Relaxed structures: Im-3m Li(100) on Cmcm Fe3Al2Si4(010)

9 cells of Li(100) on 3 of Fe3Al2Si4(010), with [001] along [10-1]; the film is strained by +1.9% and −2.2% in the plane and +0.4% along its normal. The learned potential PET-MAD placed the film on the substrate, for up to three pairs of terminations. DFT then relaxed up to 6 Å on each side of the interface, with the rest of the substrate held and the rest of the film rigid, and the same atoms of each slab alone.

The interface (Al24Fe36Li63Si48), relaxed in r2SCAN+rVV10:
171
Lattice="3.6206 9.9613 0 -10.862 0 0 0 0 35.84" pbc="T T F"
Al -9.055 1.146 6.785
Al -5.435 1.146 6.785
Al -1.814 1.146 6.785
Al -9.059 3.837 6.787
Al -5.438 3.837 6.787
Al -1.817 3.837 6.787
Fe -7.242 2.492 7.82
Fe -3.622 2.492 7.82
Fe -0.001 2.492 7.82
Fe -5.434 6.177 7.839
Fe -1.813 6.177 7.839
Fe 1.807 6.177 7.839
Fe -5.433 8.769 7.833
Fe -1.812 8.769 7.833
Fe 1.808 8.769 7.833
Si -7.242 0.133 8.13
Si -3.622 0.133 8.13
Si -0.001 0.133 8.13
Si -7.244 4.85 8.132
Si -3.624 4.85 8.132
Si -0.003 4.85 8.132
Si -7.242 7.472 8.604
Si -3.621 7.472 8.604
Si -0.001 7.472 8.604
Si -9.052 2.491 9.166
Si -5.432 2.491 9.166
Si -1.811 2.491 9.166
Si -5.432 5.134 9.832
Si -1.811 5.134 9.832
Si 1.81 5.134 9.832
Si -5.432 9.807 9.829
Si -1.811 9.807 9.829
Si 1.809 9.807 9.829
Fe -7.243 1.243 10.218
Fe -3.623 1.243 10.218
Fe -0.002 1.243 10.218
Fe -7.242 3.739 10.22
Fe -3.622 3.739 10.22
Fe -0.001 3.739 10.22
Fe -5.431 7.474 10.236
Fe -1.811 7.474 10.236
Fe 1.81 7.474 10.236
Al -7.242 6.086 11.298
Al -3.621 6.086 11.298
Al 0 6.086 11.298
Al -7.242 8.861 11.298
Al -3.621 8.861 11.298
Al -0.001 8.861 11.298
Si -9.054 2.491 11.481
Si -5.433 2.491 11.481
Si -1.812 2.491 11.481
Si -5.431 7.471 12.551
Si -1.81 7.471 12.551
Si 1.81 7.471 12.551
Al -7.243 1.075 12.707
Al -3.621 1.08 12.715
Al -0.004 1.079 12.703
Al -7.245 3.905 12.715
Al -3.619 3.907 12.706
Al -0.003 3.907 12.712
Fe -9.053 2.489 13.797
Fe -5.439 2.495 13.813
Fe -1.807 2.495 13.809
Fe -7.24 6.23 13.841
Fe -3.62 6.249 13.821
Fe -0.007 6.245 13.848
Fe -7.248 8.695 13.839
Fe -3.623 8.713 13.828
Fe 0.005 8.716 13.853
Si -9.064 0.151 14.216
Si -5.428 0.152 14.231
Si -1.808 0.152 14.232
Si -9.059 4.839 14.225
Si -5.426 4.832 14.222
Si -1.811 4.835 14.231
Si -5.447 7.461 14.93
Si -1.794 7.498 14.934
Si 1.804 7.456 14.932
Si -7.252 2.457 15.137
Si -3.618 2.494 15.105
Si 0 2.474 15.108
Si -7.237 5.105 15.899
Si -0.013 5.127 15.924
Si -3.614 5.193 15.88
Si -7.248 9.788 15.898
Si -3.645 9.811 15.872
Si 0.021 9.837 15.924
Fe -9.055 3.72 16.237
Fe -3.62 7.495 16.236
Fe -9.074 1.244 16.261
Fe -5.482 1.262 16.273
Fe -1.768 1.258 16.284
Fe -5.346 3.739 16.274
Fe -1.874 3.745 16.289
Fe -7.265 7.428 16.288
Fe 0.016 7.486 16.3
Si -3.642 2.256 17.432
Si -0.01 2.713 17.423
Al -5.446 6.051 17.431
Al -1.818 6.181 17.387
Al -5.472 8.784 17.355
Al -1.784 8.943 17.436
Si -7.19 2.854 17.454
Al 1.802 5.974 17.515
Al 1.846 8.816 17.461
Li -7.451 0.539 18.417
Li -3.563 4.502 18.492
Li -10.663 0.532 18.605
Si -3.61 7.661 18.644
Si -7.218 7.237 18.801
Si -0.027 7.531 18.813
Li -1.8 2.242 18.934
Li -9.059 3.092 18.96
Li -3.445 0.31 19.081
Li -5.443 2.191 19.072
Li -0.461 4.601 19.068
Li -6.864 4.519 19.564
Li -5.047 6.296 20.196
Li -5.447 8.8 20.167
Li -1.968 9.12 20.186
Li 1.532 6.027 20.298
Li -2.146 6.364 20.337
Li 2.253 8.845 20.333
Li -0.01 2.199 20.926
Li -3.375 3.326 20.899
Li -7.867 1.404 20.975
Li -0.016 7.773 22.029
Li -7.283 6.783 22.072
Li -2.433 0.949 22.187
Li -8.732 3.74 22.215
Li -5.541 2.132 22.255
Li -1.074 4.508 22.281
Li -3.429 8.665 22.399
Li -6.48 9.929 22.475
Li -4.336 5.465 22.594
Li -7.806 1.098 24.024
Li -0.163 2.205 24.024
Li -3.381 3.312 24.024
Li -6.599 4.419 24.024
Li 1.044 5.526 24.024
Li -2.174 6.633 24.024
Li -5.393 7.739 24.024
Li 2.251 8.846 24.024
Li -0.967 9.953 24.024
Li -2.375 1.099 25.714
Li -5.594 2.206 25.714
Li -8.812 3.313 25.714
Li -1.168 4.42 25.714
Li -4.387 5.527 25.714
Li -7.605 6.633 25.714
Li 0.039 7.74 25.714
Li -3.18 8.847 25.714
Li -6.398 9.954 25.714
Li -7.804 1.103 27.397
Li -0.161 2.21 27.397
Li -3.379 3.317 27.397
Li -6.598 4.424 27.397
Li 1.046 5.531 27.397
Li -2.172 6.638 27.397
Li -5.391 7.744 27.397
Li 2.253 8.851 27.397
Li -0.965 9.958 27.397
Li -2.373 1.103 29.252
Li -5.592 2.21 29.252
Li -8.81 3.316 29.252
Li -1.167 4.423 29.252
Li -4.385 5.53 29.252
Li -7.603 6.637 29.252
Li 0.04 7.744 29.252
Li -3.178 8.851 29.252
Li -6.397 9.957 29.252

The strained slab of Im-3m Li(100) alone (Li63), relaxed in r2SCAN+rVV10:
63
Lattice="3.6206 9.9613 0 -10.862 0 0 0 0 24" pbc="T T F"
Li -2.394 1.09 6.771
Li -5.612 2.197 6.771
Li -8.831 3.304 6.771
Li -1.187 4.411 6.771
Li -4.406 5.518 6.771
Li -7.624 6.624 6.771
Li 0.02 7.731 6.771
Li -3.199 8.838 6.771
Li -6.417 9.945 6.771
Li -7.825 1.091 8.627
Li -0.182 2.198 8.627
Li -3.4 3.305 8.627
Li -6.618 4.412 8.627
Li 1.025 5.518 8.627
Li -2.193 6.625 8.627
Li -5.411 7.732 8.627
Li 2.232 8.839 8.627
Li -0.986 9.945 8.627
Li -2.395 1.088 10.31
Li -5.614 2.195 10.31
Li -8.832 3.302 10.31
Li -1.188 4.409 10.31
Li -4.407 5.515 10.31
Li -7.625 6.622 10.31
Li 0.019 7.729 10.31
Li -3.2 8.836 10.31
Li -6.418 9.943 10.31
Li -7.826 1.086 12.001
Li -0.183 2.193 12.001
Li -3.401 3.3 12.001
Li -6.62 4.407 12.001
Li 1.024 5.514 12.001
Li -2.194 6.62 12.001
Li -5.413 7.727 12.001
Li 2.231 8.834 12.001
Li -0.987 9.941 12.001
Li -2.395 1.087 13.691
Li -5.614 2.194 13.691
Li -8.832 3.301 13.691
Li -1.188 4.408 13.691
Li -4.407 5.515 13.691
Li -7.625 6.622 13.691
Li 0.018 7.728 13.691
Li -3.2 8.835 13.691
Li -6.418 9.942 13.691
Li -7.824 1.091 15.374
Li -0.181 2.198 15.374
Li -3.399 3.305 15.374
Li -6.618 4.412 15.374
Li 1.026 5.519 15.374
Li -2.192 6.626 15.374
Li -5.411 7.732 15.374
Li 2.233 8.839 15.374
Li -0.985 9.946 15.374
Li -2.394 1.091 17.229
Li -5.612 2.198 17.229
Li -8.83 3.304 17.229
Li -1.187 4.411 17.229
Li -4.405 5.518 17.229
Li -7.623 6.625 17.229
Li 0.02 7.732 17.229
Li -3.198 8.838 17.229
Li -6.417 9.945 17.229

The interface (Al24Fe36Li63Si48), relaxed in r2SCAN+rVV10:
171
Lattice="3.6206 9.9613 0 -10.862 0 0 0 0 35.84" pbc="T T F"
Si -7.242 7.465 6.781
Si -3.621 7.465 6.781
Si 0 7.465 6.781
Al -9.053 1.132 6.928
Al -5.433 1.132 6.928
Al -1.812 1.132 6.928
Al -9.057 3.851 6.928
Al -5.436 3.851 6.928
Al -1.816 3.851 6.928
Fe -7.241 2.492 7.967
Fe -3.62 2.492 7.967
Fe 0.001 2.492 7.967
Fe -5.436 6.24 8.003
Fe -1.815 6.24 8.003
Fe 1.806 6.24 8.003
Fe -5.434 8.706 7.998
Fe -1.813 8.706 7.998
Fe 1.807 8.706 7.998
Si -7.242 0.136 8.296
Si -3.622 0.136 8.296
Si -0.001 0.136 8.296
Si -7.244 4.848 8.296
Si -3.623 4.848 8.296
Si -0.002 4.848 8.296
Si -7.242 7.475 9.099
Si -3.621 7.475 9.099
Si 0 7.475 9.099
Si -9.052 2.491 9.326
Si -5.431 2.491 9.326
Si -1.81 2.491 9.326
Si -5.432 5.119 10.015
Si -1.811 5.119 10.015
Si 1.809 5.119 10.015
Si -5.432 9.823 10.015
Si -1.811 9.823 10.015
Si 1.809 9.823 10.015
Fe -7.242 1.246 10.384
Fe -3.622 1.246 10.384
Fe -0.001 1.246 10.384
Fe -7.242 3.737 10.386
Fe -3.621 3.737 10.386
Fe -0.001 3.737 10.386
Fe -5.431 7.473 10.43
Fe -1.81 7.473 10.43
Fe 1.81 7.473 10.43
Al -7.242 6.062 11.506
Al -3.621 6.062 11.506
Al 0 6.062 11.506
Al -7.242 8.885 11.507
Al -3.622 8.885 11.507
Al -0.001 8.885 11.507
Si -9.053 2.492 11.653
Si -5.432 2.492 11.653
Si -1.812 2.492 11.653
Si -1.811 7.471 12.743
Si 1.81 7.472 12.745
Si -5.431 7.473 12.753
Al -7.251 1.084 12.911
Al -3.618 1.088 12.905
Al 0.007 1.084 12.912
Al -7.24 3.899 12.909
Al -3.626 3.898 12.909
Al 0 3.897 12.906
Fe -9.06 2.481 13.988
Fe -5.431 2.5 13.979
Fe -1.803 2.49 13.984
Fe -7.24 6.216 14.025
Fe -3.626 6.236 14.016
Fe 0 6.225 14.009
Fe -7.233 8.705 14.021
Fe -3.627 8.726 14.021
Fe 0.001 8.715 14.004
Si -1.802 0.134 14.413
Si -5.43 0.154 14.416
Si -9.053 4.824 14.428
Si -5.433 4.827 14.445
Si -1.815 4.841 14.415
Si -9.053 0.158 14.456
Si 1.811 7.447 15.111
Si -5.434 7.468 15.134
Si -1.806 7.499 15.106
Si -7.244 2.502 15.342
Si -3.618 2.492 15.337
Si -0.002 2.501 15.373
Si -0.012 5.144 16.118
Si -3.613 5.176 16.122
Si -7.248 9.764 16.14
Si -3.606 9.815 16.145
Si 0.011 9.797 16.115
Si -7.254 5.127 16.156
Fe -5.42 1.282 16.412
Fe -1.805 1.253 16.412
Fe -9.065 3.701 16.43
Fe -1.825 3.726 16.423
Fe -7.258 7.445 16.425
Fe -3.602 7.496 16.412
Fe 0.003 7.473 16.393
Fe -9.075 1.249 16.498
Fe -5.406 3.731 16.479
Al -5.451 6.146 17.61
Al -1.792 6.248 17.565
Al 1.781 8.717 17.592
Al -5.384 8.776 17.601
Si -7.216 2.446 17.679
Si -0.163 2.377 17.735
Si -3.515 2.493 17.688
Al 1.76 5.951 17.698
Al -1.758 8.99 17.691
Li -3.626 4.723 18.773
Li -10.718 0.192 18.864
Li -9.089 3.214 19.036
Li -0.746 4.385 19.014
Li -2.457 0.812 19.108
Li -5.336 1.646 19.065
Li -7.381 7.326 19.105
Li -3.459 7.607 19.115
Li 0.009 7.464 19.162
Li -7.874 0.585 19.542
Li -6.519 4.332 19.494
Li -5.425 7.469 20.631
Li -0.265 2.164 20.692
Li -3.262 2.892 20.679
Li 1.326 5.537 20.696
Li -1.136 9.419 20.69
Li -1.967 6.214 20.809
Li 2.026 8.706 20.827
Li -5.733 1.967 22.137
Li -8.623 3.01 22.12
Li -4.457 5.208 22.086
Li -6.336 9.755 22.087
Li -7.473 6.347 22.323
Li -3.281 8.612 22.266
Li -2.446 0.849 22.417
Li -1.049 4.163 22.426
Li 0.044 7.455 22.529
Li -7.79 0.832 24.009
Li -0.147 1.939 24.009
Li -3.365 3.046 24.009
Li -6.583 4.153 24.009
Li 1.06 5.259 24.009
Li -2.158 6.366 24.009
Li -5.377 7.473 24.009
Li 2.267 8.58 24.009
Li -0.951 9.687 24.009
Li -2.359 0.833 25.699
Li -5.578 1.94 25.699
Li -8.796 3.047 25.699
Li -1.152 4.154 25.699
Li -4.371 5.26 25.699
Li -7.589 6.367 25.699
Li 0.054 7.474 25.699
Li -3.164 8.581 25.699
Li -6.382 9.688 25.699
Li -7.788 0.837 27.382
Li -0.145 1.944 27.382
Li -3.363 3.051 27.382
Li -6.582 4.158 27.382
Li 1.062 5.265 27.382
Li -2.156 6.371 27.382
Li -5.375 7.478 27.382
Li 2.269 8.585 27.382
Li -0.949 9.692 27.382
Li -2.358 0.837 29.237
Li -5.576 1.943 29.237
Li -8.794 3.05 29.237
Li -1.151 4.157 29.237
Li -4.369 5.264 29.237
Li -7.587 6.371 29.237
Li 0.056 7.477 29.237
Li -3.162 8.584 29.237
Li -6.381 9.691 29.237

The interface (Al24Fe36Li63Si48), relaxed in r2SCAN+rVV10:
171
Lattice="3.6206 9.9613 0 -10.862 0 0 0 0 36" pbc="T T F"
Si -7.241 2.487 6.511
Si -3.62 2.487 6.511
Si 0.001 2.487 6.511
Al -9.054 1.029 7.637
Al -5.433 1.029 7.637
Al -1.813 1.029 7.637
Al -9.055 3.948 7.641
Al -5.434 3.948 7.641
Al -1.814 3.948 7.641
Si -7.242 7.466 7.669
Si -3.621 7.466 7.669
Si 0 7.466 7.669
Fe -7.245 2.491 8.847
Fe -3.624 2.491 8.847
Fe -0.003 2.491 8.847
Fe -5.434 6.251 8.891
Fe -1.814 6.251 8.891
Fe 1.807 6.251 8.891
Fe -5.433 8.695 8.887
Fe -1.812 8.695 8.887
Fe 1.809 8.695 8.887
Si -7.242 0.145 9.189
Si -3.622 0.145 9.189
Si -0.001 0.145 9.189
Si -7.245 4.836 9.19
Si -3.624 4.836 9.19
Si -0.003 4.836 9.19
Si -7.242 7.475 9.983
Si -3.621 7.475 9.983
Si 0 7.475 9.983
Si -9.054 2.492 10.155
Si -5.433 2.492 10.155
Si -1.812 2.492 10.155
Si -5.431 5.109 10.893
Si -1.811 5.109 10.893
Si 1.81 5.109 10.893
Si -5.431 9.831 10.893
Si -1.81 9.831 10.893
Si 1.81 9.831 10.893
Fe -7.242 1.252 11.267
Fe -3.622 1.252 11.267
Fe -0.001 1.252 11.267
Fe -7.242 3.729 11.267
Fe -3.621 3.729 11.267
Fe -0.001 3.729 11.267
Fe -5.431 7.472 11.31
Fe -1.81 7.472 11.31
Fe 1.811 7.472 11.31
Al -7.241 6.074 12.371
Al -3.621 6.074 12.371
Al 0 6.074 12.371
Al -7.241 8.868 12.371
Al -3.621 8.868 12.371
Al 0 8.868 12.371
Si -9.052 2.49 12.511
Si -5.431 2.49 12.511
Si -1.81 2.49 12.511
Si -5.434 7.468 13.616
Si -1.808 7.467 13.603
Si 1.814 7.471 13.621
Al -7.264 1.099 13.792
Al -3.595 1.101 13.792
Al 0.002 1.094 13.792
Al -7.252 3.876 13.788
Al -3.614 3.876 13.786
Al 0.012 3.887 13.793
Fe -9.081 2.493 14.897
Fe -5.429 2.49 14.853
Fe -1.777 2.486 14.889
Fe -7.24 6.24 14.874
Fe -3.621 6.237 14.852
Fe 0.012 6.218 14.879
Fe -7.24 8.709 14.89
Fe -3.64 8.708 14.855
Fe 0.023 8.694 14.857
Si -5.428 0.103 15.202
Si -1.786 0.149 15.299
Si -9.07 0.156 15.305
Si -9.036 4.824 15.303
Si -5.441 4.831 15.251
Si -1.804 4.839 15.263
Si -1.808 7.474 15.943
Si -5.431 7.486 15.981
Si 1.824 7.461 15.994
Si -7.246 2.484 16.43
Si -3.623 2.481 16.447
Si 0.009 2.504 16.621
Si 0.015 5.109 16.948
Si -3.64 5.154 16.89
Si -3.619 9.804 16.929
Si 0.009 9.789 16.915
Si -7.218 5.18 16.952
Si -7.242 9.775 17.01
Fe -5.423 1.185 17.132
Fe -1.877 3.76 17.243
Fe -9.067 1.205 17.308
Fe -1.799 1.211 17.302
Fe -8.973 3.771 17.322
Fe -5.436 3.764 17.252
Fe -7.227 7.479 17.326
Fe -3.599 7.487 17.271
Fe -0.015 7.456 17.273
Al -1.8 6.044 18.389
Al -5.362 6.159 18.425
Al -1.783 8.921 18.449
Al 1.765 6.08 18.5
Al 1.695 8.808 18.514
Al -5.311 8.959 18.582
Li -6.96 1.932 18.831
Li -3.899 1.762 18.891
Li -0.112 3.501 19.021
Li -3.624 4.332 19.346
Li -7.142 4.473 19.426
Li -0.219 0.421 19.579
Li -7.066 7.383 19.941
Li -0.187 7.267 20.031
Li -3.419 7.447 19.956
Li -9.096 1.901 20.085
Li -1.987 2.27 20.629
Li -0.069 9.748 20.696
Li -6.62 0.092 20.791
Li -5.493 3.068 21.043
Li 1.564 4.689 20.959
Li -1.56 5.175 21.144
Li -4.948 6.064 21.437
Li 2.027 7.827 21.439
Li -5.625 9.069 22.042
Li -2.167 7.741 22.552
Li -1.413 0.217 22.67
Li -7.886 2.208 22.695
Li -0.121 3.092 22.729
Li -7.141 5.382 22.717
Li -4.672 1.073 22.924
Li -3.451 4.082 22.86
Li 0.601 6.389 22.992
Li -10.178 1.005 24.462
Li -2.535 2.111 24.462
Li -5.753 3.218 24.462
Li -8.971 4.325 24.462
Li -1.328 5.432 24.462
Li -4.546 6.539 24.462
Li -7.764 7.646 24.462
Li -0.121 8.752 24.462
Li -3.339 9.859 24.462
Li -4.747 1.006 26.152
Li -7.966 2.113 26.152
Li -0.322 3.219 26.152
Li -3.54 4.326 26.152
Li -6.759 5.433 26.152
Li 0.885 6.54 26.152
Li -2.334 7.647 26.152
Li -5.552 8.753 26.152
Li 2.092 9.86 26.152
Li -10.176 1.01 27.835
Li -2.533 2.117 27.835
Li -5.751 3.224 27.835
Li -8.97 4.33 27.835
Li -1.326 5.437 27.835
Li -4.544 6.544 27.835
Li -7.763 7.651 27.835
Li -0.119 8.758 27.835
Li -3.337 9.864 27.835
Li -4.745 1.009 29.69
Li -7.964 2.116 29.69
Li -0.32 3.223 29.69
Li -3.539 4.33 29.69
Li -6.757 5.436 29.69
Li 0.887 6.543 29.69
Li -2.332 7.65 29.69
Li -5.55 8.757 29.69
Li 2.094 9.864 29.69
